Relaxed surfaces of TiTcSi (P-62m)

Miller indices refer to the conventional cell with roughly a = 6.7 Å, c = 3.2 Å. A slab's termination, or an adsorbate's site, needn't be the most stable one. Unless it was free, the lattice is the bulk crystal's, which may come from another functional.

A (11-21) slab (15 Si, 15 Tc and 15 Ti atoms), relaxed in LDA with the first 15 atoms held:
45
Lattice="7.4089 0 0 -1.6618 7.2201 0 0 0 25.0675" pbc="T T F"
Si 0.681 0.855 10.806
Tc 2.154 2.706 10.75
Si 5.747 4.117 11.958
Si 2.723 6.524 11.958
Ti 4.476 1.878 12.183
Ti 0.826 4.783 12.183
Tc 2.154 0.267 12.561
Tc -0.223 2.159 12.561
Ti 5.211 6.547 12.66
Si 2.043 2.566 13.11
Tc 3.516 4.417 13.054
Si 5.747 1.015 14.262
Si -0.3 5.828 14.262
Ti 5.838 3.588 14.486
Ti 2.188 6.494 14.486
Si 3.018 0.662 7.39
Si -0.032 3.09 7.39
Ti 5.451 1.365 7.77
Ti 0.108 5.619 7.77
Tc 5.169 4.051 8.049
Tc 2.788 5.946 8.049
Ti 2.493 3.132 8.115
Si 5.11 6.419 8.127
Tc 0.827 1.039 8.425
Si 4.36 2.437 9.72
Si 1.397 4.795 9.72
Ti 3.147 0.113 9.92
Ti -0.596 3.093 9.92
Tc 5.835 0.433 10.191
Tc -0.887 5.784 10.191
Ti 3.91 4.912 10.286
Tc 3.505 1.977 14.902
Tc 1.14 3.859 14.902
Ti 0.818 1.027 15.035
Si 3.442 4.324 15.354
Tc 4.911 6.17 15.393
Si 2.772 0.365 16.744
Ti 5.362 0.919 16.714
Si -0.266 2.783 16.744
Ti -0.307 5.431 16.714
Ti 2.299 2.888 17.071
Tc 4.919 3.707 17.052
Tc 2.509 5.625 17.052
Tc 0.472 0.593 17.516
Si 4.736 5.95 17.908

A (10-10) slab (9 Si, 9 Tc and 9 Ti atoms), relaxed in LDA:
27
Lattice="3.1763 0 0 0 6.6935 0 0 0 30.959" pbc="T T F"
Ti 1.588 1.304 7.556
Si 0 3.426 7.656
Tc 0 5.874 8.165
Tc 0 1.772 9.665
Ti 1.588 3.981 9.706
Si 1.588 6.656 9.702
Tc 0 5.806 11.203
Si 0 3.341 11.626
Ti 1.588 1.345 12.018
Ti 1.588 4.692 13.153
Si 0 6.685 13.547
Tc 0 2.459 13.96
Ti 1.588 0.641 15.48
Si 1.588 3.335 15.48
Tc 0 5.089 15.48
Tc 0 2.459 16.999
Si 0 6.685 17.412
Ti 1.588 4.692 17.806
Ti 1.588 1.345 18.941
Si 0 3.341 19.333
Tc 0 5.806 19.756
Tc 0 1.772 21.294
Ti 1.588 3.981 21.253
Si 1.588 6.656 21.257
Tc 0 5.874 22.794
Si 0 3.426 23.303
Ti 1.588 1.304 23.403

A (10-11) slab (12 Si, 12 Tc and 12 Ti atoms), relaxed in LDA with the first 14 atoms held:
36
Lattice="6.6935 0 0 3.3468 6.6099 0 0 0 25.5704" pbc="T T F"
Tc 0.877 0.194 10.865
Si 6.694 6.442 11.064
Ti 2.694 2.29 11.528
Si 6.694 2.29 11.528
Si 3.347 4.747 11.993
Tc 7.57 4.385 12.191
Ti 5.347 0.244 12.649
Tc 4.94 3.053 12.921
Ti 5.347 5.862 13.193
Tc 0.877 1.721 13.651
Si 3.347 1.358 13.85
Ti 2.694 3.816 14.314
Si 6.694 3.816 14.314
Si 3.347 6.274 14.778
Tc 8.317 6.557 7.607
Ti 5.284 2.522 7.866
Si 6.673 4.773 8.135
Tc 4.298 5.181 8.214
Si 6.975 0.792 8.557
Ti 2.887 0.633 8.769
Si 3.205 3.211 9.071
Tc 7.549 2.884 9.433
Ti 8.691 5.417 9.789
Tc 4.969 1.521 10.099
Ti 5.303 4.356 10.349
Tc 7.569 5.919 15.03
Ti 5.276 1.781 15.448
Tc 4.956 4.571 15.746
Ti 1.992 0.782 16.003
Tc 7.517 3.313 16.465
Si 3.225 2.936 16.747
Ti 9.291 5.476 16.985
Si 6.658 5.48 17.283
Tc 4.354 0.948 17.584
Si 6.753 1.211 17.6
Ti 5.449 3.341 17.906

A (20-21) slab (15 Si, 15 Tc and 15 Ti atoms), relaxed in LDA with the first 16 atoms held:
45
Lattice="6.6935 0 0 3.3468 8.5999 0 0 0 24.7523" pbc="T T F"
Tc 7.57 5.716 10.51
Tc 0.877 1.323 10.613
Ti 2.694 3.519 10.561
Si 6.694 3.519 10.561
Si 3.347 1.044 10.918
Ti 5.347 7.438 10.979
Tc 4.94 4.693 11.632
Ti 5.347 1.947 12.285
Si 3.347 8.341 12.346
Ti 2.694 5.866 12.702
Si 6.694 5.866 12.702
Tc 7.57 8.063 12.651
Tc 7.57 3.669 12.754
Ti 2 1.185 13.12
Si 3.347 3.39 13.059
Tc 4.94 7.039 13.773
Tc 8.295 8.498 7.643
Si 3.348 3.605 8.036
Si 6.842 1.258 8.214
Ti 8.86 5.86 8.165
Tc 7.68 3.457 8.45
Ti 2.75 1.093 8.541
Si 6.612 7.148 8.629
Tc 4.209 7.581 8.608
Ti 5.256 4.974 8.973
Tc 4.959 2.314 9.428
Ti 8.67 8.241 10.024
Si 3.352 6.026 10.294
Si 6.725 2.065 14.448
Ti 5.353 4.267 14.484
Tc 4.229 1.844 14.837
Si 6.687 8.245 14.81
Ti 9.324 8.221 14.841
Tc 7.574 6.026 14.93
Si 3.35 5.732 15.129
Ti 1.98 3.504 15.372
Tc 1.609 0.789 15.922
Ti 5.298 6.761 16.437
Ti 5.899 1.985 16.804
Tc 4.188 4.181 16.793
Si 6.617 4.534 16.786
Tc 7.665 8.385 16.938
Si 3.268 2.007 17.166
Ti 8.792 5.998 17.208
Si 3.378 8.165 17.355
